Relaxed point defects in Ta4AlC3 (P63/mmc)

Each is one defect in a periodic cell, named by the atoms that it adds and removes. Nearby atoms may have rearranged, and its site needn't be the most stable one. Unless it was free, the lattice is the bulk crystal's, which may come from another functional.

One interstitial C atom (Al14C43Ta56), relaxed in r2SCAN with the lattice free:
113
Lattice="6.26 5.4213 0 1.565 -8.132 0 0 0 -24.15" pbc="T T T"
Ta 1.565 -6.33 -22.813
Ta 3.131 -3.616 -22.839
Ta 6.265 -3.614 -22.813
Ta 1.563 -0.902 -22.813
Ta 4.683 -0.896 -22.827
Ta 3.145 1.812 -22.827
Ta 6.26 1.79 -22.827
C 1.569 -4.524 -21.563
C 4.699 -4.514 -21.563
C 3.125 -1.808 -21.563
C 4.696 0.902 -21.567
C 6.27 -1.814 -21.539
C 1.557 0.898 -21.539
C 6.262 3.623 -21.539
Ta 3.144 -5.407 -20.37
Ta 1.573 -2.731 -20.37
Ta 4.676 -2.709 -20.37
Ta 3.146 -0.001 -20.373
Ta 6.253 0.011 -20.373
Ta 4.689 2.696 -20.373
Ta 0.001 -0.001 -20.225
Al 1.562 -6.153 -18.118
Al 6.113 -3.705 -18.118
Al 3.131 -3.616 -18.118
Al 1.718 -0.988 -18.118
Al 4.733 -0.901 -18.118
C 0.001 -0.001 -18.118
Al 3.116 1.772 -18.118
Al 6.239 1.836 -18.118
Ta 0.001 -0.001 -16.011
Ta 3.144 -5.407 -15.867
Ta 1.573 -2.731 -15.867
Ta 4.676 -2.709 -15.867
Ta 3.146 -0.001 -15.863
Ta 6.253 0.011 -15.863
Ta 4.689 2.696 -15.863
C 1.569 -4.524 -14.673
C 4.699 -4.514 -14.673
C 3.125 -1.808 -14.673
C 6.27 -1.814 -14.698
C 1.557 0.898 -14.698
C 4.696 0.902 -14.67
C 6.262 3.623 -14.698
Ta 1.565 -6.33 -13.423
Ta 3.131 -3.616 -13.397
Ta 6.265 -3.614 -13.423
Ta 1.563 -0.902 -13.423
Ta 4.683 -0.896 -13.41
Ta 3.145 1.812 -13.41
Ta 6.26 1.79 -13.41
C 3.13 -5.423 -12.077
C 1.566 -2.71 -12.077
C 4.697 -2.713 -12.077
C 0.001 -0.001 -12.08
C 3.129 -0.002 -12.072
C 6.262 -0.003 -12.072
C 4.697 2.711 -12.072
Ta 1.564 -4.518 -10.745
Ta 4.696 -4.521 -10.745
Ta 3.133 -1.807 -10.745
Ta 6.262 -1.807 -10.749
Ta 1.567 0.901 -10.749
Ta 4.696 0.902 -10.747
Ta 6.26 3.613 -10.749
C 1.565 -6.327 -9.474
C 3.131 -3.616 -9.473
C 6.262 -3.616 -9.474
C 1.566 -0.904 -9.474
C 4.697 -0.904 -9.473
C 3.131 1.804 -9.473
C 6.26 1.807 -9.473
Ta 3.131 -5.422 -8.278
Ta 1.566 -2.712 -8.278
Ta 4.696 -2.712 -8.278
Ta 0.001 -0.001 -8.277
Ta 3.129 -0.001 -8.274
Ta 6.261 -0.003 -8.274
Ta 4.698 2.71 -8.274
Al 1.568 -4.518 -6.043
Al 4.694 -4.518 -6.043
Al 3.132 -1.811 -6.043
Al 6.261 -1.81 -6.043
Al 1.564 0.903 -6.043
Al 4.696 0.902 -6.043
Al 6.263 3.614 -6.043
Ta 3.131 -5.422 -3.809
Ta 1.566 -2.712 -3.809
Ta 4.696 -2.712 -3.809
Ta 0.001 -0.001 -3.81
Ta 3.129 -0.001 -3.812
Ta 6.261 -0.003 -3.812
Ta 4.698 2.71 -3.812
C 1.565 -6.327 -2.613
C 3.131 -3.616 -2.614
C 6.262 -3.616 -2.613
C 1.566 -0.904 -2.613
C 4.697 -0.904 -2.614
C 3.131 1.804 -2.614
C 6.26 1.807 -2.614
Ta 1.564 -4.518 -1.342
Ta 4.696 -4.521 -1.342
Ta 3.133 -1.807 -1.342
Ta 6.262 -1.807 -1.338
Ta 1.567 0.901 -1.338
Ta 4.696 0.902 -1.34
Ta 6.26 3.613 -1.338
C 3.13 -5.423 -0.01
C 1.566 -2.71 -0.01
C 4.697 -2.713 -0.01
C 0.001 -0.001 -0.006
C 3.129 -0.002 -0.014
C 6.262 -0.003 -0.014
C 4.697 2.711 -0.014
